Relaxed structures: I4/mmm Ba2ZrS4(001) on P-4m2 AlGaAs2(001) [zincblende (100)]

5 cells of Ba2ZrS4(001) on 8 of AlGaAs2(001), with [120] along [110]; the film is strained by +1.9% and +1.9% in the plane and −0.8% along its normal. The learned potential PET-MAD placed the film on the substrate, for up to three pairs of terminations. DFT then relaxed up to 6 Å on each side of the interface, with the rest of the substrate held and the rest of the film rigid, and the same atoms of each slab alone.

The interface (32 Al, 64 As, 30 Ba, 32 Ga, 60 S and 15 Zr atoms), relaxed in r2SCAN+rVV10:
233
Lattice="7.9918 7.9918 0 -7.9918 7.9918 0 0 0 57.6" pbc="T T F"
Ga 0 0 7.009
Ga -3.996 3.996 7.009
Ga 3.996 3.996 7.009
Ga 0 7.992 7.009
As -0.003 2.283 7.058
As 0 5.709 7.061
As -3.998 6.279 7.058
As 3.993 6.279 7.058
As -3.996 9.705 7.061
As 3.996 9.705 7.061
As -0.003 10.274 7.058
As 0 13.701 7.061
Al -1.999 5.991 8.552
Al 1.997 5.99 8.554
Al -5.995 9.987 8.552
Al -1.999 9.986 8.554
Al 1.997 9.987 8.552
Al 5.993 9.986 8.554
Al -1.999 13.983 8.552
Al 1.997 13.982 8.554
As -2.003 3.994 9.99
As 2.004 3.992 9.99
As -5.999 7.989 9.99
As -1.992 7.988 9.99
As 1.992 7.989 9.99
As 6 7.988 9.99
As -2.003 11.985 9.99
As 2.004 11.984 9.99
Ga 0 0 11.403
Ga -3.996 3.996 11.403
Ga 0 3.996 11.403
Ga 3.996 3.996 11.403
Ga -3.996 7.992 11.403
Ga 0 7.992 11.403
Ga 3.996 7.992 11.403
Ga 0 11.988 11.403
As 0 1.998 12.824
As -3.996 5.994 12.824
As 0 5.994 12.824
As 3.996 5.994 12.824
As -3.996 9.99 12.824
As 0 9.99 12.824
As 3.996 9.99 12.824
As 0 13.986 12.824
Al -1.998 1.998 14.239
Al 1.998 1.998 14.239
Al -5.994 5.994 14.239
Al -1.998 5.994 14.239
Al 1.998 5.994 14.239
Al 5.994 5.994 14.239
Al -1.998 9.99 14.239
Al 1.998 9.99 14.239
As -1.998 3.996 15.654
As 1.998 3.996 15.654
As -5.994 7.992 15.654
As -1.998 7.992 15.654
As 1.998 7.992 15.654
As 5.994 7.992 15.654
As -1.998 11.988 15.654
As 1.998 11.988 15.654
Ga 0 0 17.075
Ga -3.996 3.996 17.075
Ga 0 3.996 17.075
Ga 3.996 3.996 17.075
Ga -3.996 7.992 17.075
Ga 0 7.992 17.075
Ga 3.996 7.992 17.075
Ga 0 11.988 17.075
As 0 1.998 18.496
As -3.996 5.994 18.496
As 0 5.994 18.496
As 3.996 5.994 18.496
As -3.996 9.99 18.496
As 0 9.99 18.496
As 3.996 9.99 18.496
As 0 13.986 18.496
Al -1.998 1.998 19.911
Al 1.998 1.998 19.911
Al -5.994 5.994 19.911
Al -1.998 5.994 19.911
Al 1.998 5.994 19.911
Al 5.994 5.994 19.911
Al -1.998 9.99 19.911
Al 1.998 9.99 19.911
As -1.998 3.996 21.326
As 1.998 3.996 21.326
As -5.994 7.992 21.326
As -1.998 7.992 21.326
As 1.998 7.992 21.326
As 5.994 7.992 21.326
As -1.998 11.988 21.326
As 1.998 11.988 21.326
Ga 0 0.001 22.749
Ga 3.997 3.999 22.735
Ga -3.991 7.933 22.735
Ga 0 7.992 22.75
Ga 3.991 8.052 22.733
Ga -3.996 3.996 22.762
Ga 0.002 3.963 22.751
Ga -0.003 12.02 22.752
As 0.027 5.968 24.142
As 3.995 6.044 24.084
As -3.987 9.945 24.08
As -0.027 10.014 24.146
As 0.011 1.967 24.195
As -3.991 5.966 24.217
As 3.99 10.017 24.215
As -0.014 14.018 24.193
Al 2.052 5.967 25.535
Al -5.92 9.883 25.543
Al -2.051 10.011 25.542
Al -1.976 2.039 25.638
Al -1.932 6.01 25.595
Al 5.926 6.113 25.553
Al 1.934 9.97 25.597
Al 1.969 13.944 25.637
As 2.43 3.908 26.903
As -2.418 12.083 26.905
As 1.675 7.925 27.009
As -1.681 8.048 27.016
As -2.078 4.037 27.132
As -6.066 7.937 27.126
As 2.083 11.944 27.132
As 6.061 8.062 27.153
Ga 0.246 4.179 27.629
Ga -0.238 11.779 27.634
Ga -3.815 7.447 27.771
Ga 3.801 8.519 27.792
S -3.419 6.365 29.813
S 3.355 9.605 29.82
S 0.941 4.681 29.878
Ba 5.339 6.104 29.941
S -0.947 11.204 29.869
Ba 0.004 7.966 30.002
Ba -5.326 9.712 29.999
S 0.026 15.853 30.012
Ba -1.797 3.038 30.304
Ba 1.782 12.854 30.329
S -4.005 11.938 32.104
S 2.396 7.111 32.255
S -2.411 8.785 32.26
Zr 1.546 4.769 32.425
Zr -1.561 11.128 32.434
S 3.996 11.944 32.43
S 0.77 2.369 32.472
S -0.851 5.609 32.509
Zr -3.207 6.402 32.458
S -5.583 7.191 32.531
S 5.568 8.701 32.486
Zr 3.191 9.496 32.458
S 0.835 10.287 32.518
S -0.805 13.516 32.498
Zr -0.012 15.936 32.45
Ba -1.606 3.148 34.607
Ba 4.787 6.345 34.607
Ba -0.008 7.944 34.607
Ba -4.803 9.542 34.607
Ba 1.591 12.739 34.607
S 1.59 4.747 34.971
S -3.205 6.345 34.971
S 3.189 9.542 34.971
S -1.606 11.14 34.971
S -0.008 15.935 34.971
S -1.606 3.147 37.668
S 4.787 6.344 37.668
S -0.008 7.942 37.668
S -4.803 9.541 37.668
S 1.591 12.738 37.668
Ba 1.591 4.745 38.032
Ba -3.204 6.343 38.032
Ba 3.189 9.54 38.032
Ba -1.606 11.139 38.032
Ba -0.008 15.934 38.032
S 0.79 2.349 40.23
Zr -1.607 3.149 40.228
S -0.803 5.544 40.226
Zr 4.786 6.345 40.228
S -5.598 7.143 40.226
S 2.389 7.144 40.23
Zr -0.009 7.944 40.228
S -2.406 8.742 40.23
S 5.591 8.741 40.226
Zr -4.804 9.542 40.228
S 0.795 10.339 40.226
S -4 11.938 40.226
S 3.987 11.939 40.23
Zr 1.589 12.739 40.228
S -0.808 13.537 40.23
Ba 1.591 4.747 42.424
Ba -3.204 6.345 42.424
Ba 3.189 9.542 42.424
Ba -1.606 11.14 42.424
Ba -0.008 15.935 42.424
S -1.606 3.148 42.788
S 4.787 6.345 42.788
S -0.008 7.943 42.788
S -4.803 9.542 42.788
S 1.591 12.738 42.788
S 1.591 4.746 45.486
S -3.204 6.344 45.486
S 3.189 9.541 45.486
S -1.606 11.139 45.486
S -0.008 15.934 45.486
Ba -1.606 3.147 45.849
Ba 4.787 6.343 45.849
Ba -0.008 7.942 45.849
Ba -4.803 9.54 45.849
Ba 1.591 12.737 45.849
S 0.796 2.346 48.045
S -0.806 5.545 48.047
S -5.601 7.143 48.047
S 2.394 7.141 48.045
S -2.401 8.74 48.045
S 5.588 8.741 48.047
S 0.793 10.34 48.047
S -4.002 11.938 48.047
S 3.993 11.936 48.045
S -0.802 13.535 48.045
Zr 1.596 4.748 48.082
Zr -3.199 6.346 48.082
Zr 3.194 9.543 48.082
Zr -1.601 11.141 48.082
Zr -0.002 15.936 48.082
Ba -1.598 3.15 50.136
Ba 4.796 6.346 50.136
Ba 0.001 7.945 50.136
Ba -4.795 9.543 50.136
Ba 1.599 12.74 50.136
S 1.586 4.739 50.597
S -3.209 6.337 50.597
S 3.184 9.534 50.597
S -1.611 11.132 50.597
S -0.013 15.927 50.597

The strained slab of I4/mmm Ba2ZrS4(001) alone (30 Ba, 60 S and 15 Zr atoms), relaxed in r2SCAN+rVV10:
105
Lattice="7.9918 7.9918 0 -7.9918 7.9918 0 0 0 34.56" pbc="T T F"
S 1.512 4.633 6.915
S -3.157 6.22 6.917
S 3.105 9.664 6.913
S -1.508 11.252 6.913
S 0.02 15.896 6.916
Ba -1.618 3.251 7.365
Ba 4.906 6.301 7.372
Ba 0.009 7.979 7.373
Ba -4.919 9.588 7.371
Ba 1.598 12.693 7.367
Zr 1.583 4.758 9.433
Zr -3.212 6.352 9.425
S 2.423 7.136 9.392
S -5.594 7.16 9.448
S 5.585 8.745 9.416
S -2.426 8.759 9.387
Zr 3.194 9.555 9.422
Zr -1.599 11.145 9.436
S -4.004 11.943 9.428
Zr -0.009 15.942 9.433
S 0.779 2.354 9.502
S -0.792 5.59 9.493
S 0.782 10.319 9.511
S 3.995 11.944 9.519
S -0.798 13.544 9.517
Ba -1.604 3.153 11.658
Ba 4.789 6.35 11.658
Ba -0.006 7.949 11.658
Ba -4.801 9.547 11.658
Ba 1.592 12.744 11.658
S 1.592 4.752 12.022
S -3.203 6.35 12.022
S 3.19 9.547 12.022
S -1.605 11.145 12.022
S -0.006 15.94 12.022
S -1.604 3.152 14.719
S 4.789 6.349 14.719
S -0.006 7.947 14.719
S -4.801 9.546 14.719
S 1.592 12.742 14.719
Ba 1.592 4.75 15.083
Ba -3.203 6.348 15.083
Ba 3.191 9.545 15.083
Ba -1.604 11.143 15.083
Ba -0.006 15.938 15.083
S 0.792 2.354 17.281
Zr -1.606 3.154 17.279
S -0.801 5.549 17.277
Zr 4.788 6.35 17.279
S -5.596 7.148 17.277
S 2.39 7.149 17.281
Zr -0.008 7.949 17.279
S -2.405 8.747 17.281
S 5.592 8.746 17.277
Zr -4.803 9.547 17.279
S 0.797 10.344 17.277
S -3.998 11.943 17.277
S 3.989 11.944 17.281
Zr 1.591 12.744 17.279
S -0.806 13.542 17.281
Ba 1.592 4.752 19.475
Ba -3.203 6.35 19.475
Ba 3.191 9.547 19.475
Ba -1.604 11.145 19.475
Ba -0.006 15.94 19.475
S -1.605 3.153 19.839
S 4.789 6.35 19.839
S -0.006 7.948 19.839
S -4.801 9.547 19.839
S 1.592 12.743 19.839
S 1.592 4.751 22.536
S -3.203 6.349 22.536
S 3.191 9.546 22.536
S -1.604 11.144 22.536
S -0.006 15.939 22.536
Ba -1.604 3.152 22.9
Ba 4.789 6.348 22.9
Ba -0.006 7.947 22.9
Ba -4.801 9.545 22.9
Ba 1.592 12.742 22.9
S 0.798 2.351 25.096
Zr 1.598 4.753 25.133
S -0.804 5.55 25.098
Zr -3.198 6.351 25.133
S -5.599 7.148 25.098
S 2.396 7.146 25.096
S -2.399 8.745 25.096
S 5.589 8.746 25.098
Zr 3.196 9.548 25.133
S 0.794 10.345 25.098
Zr -1.599 11.146 25.133
S -4.001 11.943 25.098
S 3.994 11.941 25.096
S -0.801 13.54 25.096
Zr -0.001 15.941 25.133
Ba -1.596 3.154 27.187
Ba 4.797 6.351 27.187
Ba 0.002 7.949 27.187
Ba -4.793 9.548 27.187
Ba 1.601 12.745 27.187
S 1.587 4.744 27.647
S -3.208 6.342 27.647
S 3.186 9.539 27.647
S -1.609 11.137 27.647
S -0.011 15.932 27.647
